Relaxed structures: Zn0.875Cd0.125Se/Zn0.75Mg0.25Se on Zn0.875Cd0.125Se(001)

Each layer is strained to the substrate's lattice, and an alloy is one quasirandom cell.

Bulk Zn0.75Mg0.25Se, strained in its (001) plane (4 Mg, 16 Se and 12 Zn atoms), relaxed in r2SCAN+rVV10:
32
Lattice="8.0695 0 0 0 8.0695 0 0 0 11.4736" pbc="T T T"
Mg 4.031 4.037 0.741
Zn 0.016 4.056 0.747
Zn 0.004 8.048 0.734
Zn 4.01 8.047 0.72
Se 2.001 8.058 2.148
Se 6.05 8.065 2.128
Se 1.957 4.043 2.209
Se 6.121 4.036 2.194
Zn 1.97 2 3.566
Zn 6.086 1.998 3.563
Zn 1.983 6.068 3.574
Zn 6.083 6.069 3.568
Se 4.029 2.015 4.898
Se 4.03 6.054 4.9
Se 8.065 2.01 5.036
Se 0.005 6.061 5.019
Mg 4.03 4.037 6.426
Zn 0.019 4.051 6.446
Zn 0.018 8.056 6.443
Mg 4.031 8.067 6.426
Se 1.96 0.005 7.925
Se 1.966 4.031 7.943
Se 6.109 4.094 7.887
Se 6.114 8.028 7.873
Mg 6.104 2.016 9.35
Zn 1.98 6.068 9.335
Zn 6.079 6.074 9.329
Zn 1.982 2.004 9.35
Se 4.03 6.097 10.702
Se 3.985 1.959 10.757
Se 8.063 6.051 10.783
Se 0.062 2.021 10.858

A superlattice of the two layers (3 Cd, 5 Mg, 48 Se and 40 Zn atoms), relaxed in r2SCAN:
96
Lattice="8.0695 0 0 0 8.0695 0 0 0 34.3113" pbc="T T T"
Zn 4.036 0.008 0.711
Zn 8.06 0.005 0.72
Cd 4.042 4.033 0.691
Zn 8.062 4.031 0.703
Se 2.018 8.06 2.114
Se 6.044 8.068 2.137
Se 1.915 4.046 2.202
Se 6.152 4.038 2.227
Zn 2 1.996 3.531
Zn 6.068 1.995 3.575
Zn 1.996 6.075 3.576
Zn 6.065 6.075 3.586
Se 4.01 2.016 4.932
Se 0.022 2.005 4.958
Se 0.002 6.062 5.003
Se 4.025 6.052 4.975
Zn 0.022 0.02 6.37
Zn 4.003 0.02 6.364
Zn 0.024 4.012 6.372
Zn 4.003 4.012 6.368
Se 6.055 0.097 7.701
Se 6.049 3.922 7.721
Se 2.001 0 7.802
Se 2.012 4.035 7.828
Zn 1.991 2.001 9.229
Zn 6.074 1.994 9.228
Zn 1.988 6.069 9.23
Cd 6.076 6.054 9.231
Se 4.034 1.914 10.588
Se 8.068 2.022 10.684
Se 3.923 6.155 10.696
Se 0.104 6.043 10.791
Zn 0.019 0.026 12.135
Zn 4.009 0.03 12.152
Zn 0.025 4.006 12.157
Cd 4.021 4.002 12.159
Se 6.059 0.01 13.527
Se 2.004 0.026 13.576
Se 1.914 4.017 13.701
Se 6.162 4.03 13.656
Zn 1.986 1.983 15.049
Zn 6.081 1.981 15.003
Zn 1.988 6.091 15.004
Zn 6.079 6.093 14.982
Se 4.046 1.955 16.377
Se 4.04 6.107 16.356
Se 8.061 6.075 16.436
Se 8.054 1.999 16.459
Mg 4.042 4.034 17.833
Zn 8.064 4.046 17.833
Zn 4.032 8.057 17.834
Zn 8.057 8.062 17.86
Se 2.009 0.002 19.244
Se 1.955 4.03 19.283
Se 6.116 4.036 19.302
Se 6.05 8.068 19.261
Zn 1.984 2.004 20.671
Zn 6.088 2.004 20.681
Zn 1.987 6.063 20.654
Zn 6.085 6.066 20.677
Se 4.032 2.018 22.02
Se 4.025 6.052 22.001
Se 0.006 2.011 22.141
Se 0.016 6.059 22.116
Mg 4.024 4.047 23.536
Zn 0.021 4.052 23.548
Zn 0.021 8.053 23.544
Mg 4.026 8.059 23.533
Se 1.962 0.002 25.033
Se 1.968 4.033 25.049
Se 6.107 4.094 24.989
Se 6.114 8.024 24.977
Zn 1.987 6.066 26.448
Zn 6.088 6.07 26.443
Zn 1.984 2.005 26.457
Mg 6.094 2.016 26.45
Se 4.038 6.097 27.813
Se 3.986 1.967 27.867
Se 0.003 6.041 27.898
Se 0.058 2.032 27.96
Mg 4.025 4.044 29.326
Zn 0.018 8.052 29.303
Zn 4.017 8.05 29.302
Zn 0.024 4.054 29.356
Se 2.005 8.055 30.724
Se 6.066 8.063 30.69
Se 1.973 4.046 30.824
Se 6.107 4.04 30.79
Zn 6.086 1.984 32.135
Zn 1.984 1.985 32.158
Zn 1.984 6.084 32.183
Zn 6.085 6.085 32.154
Se 4.041 1.907 33.486
Se 4.043 6.167 33.498
Se 8.062 2.006 33.607
Se 8.059 6.065 33.617
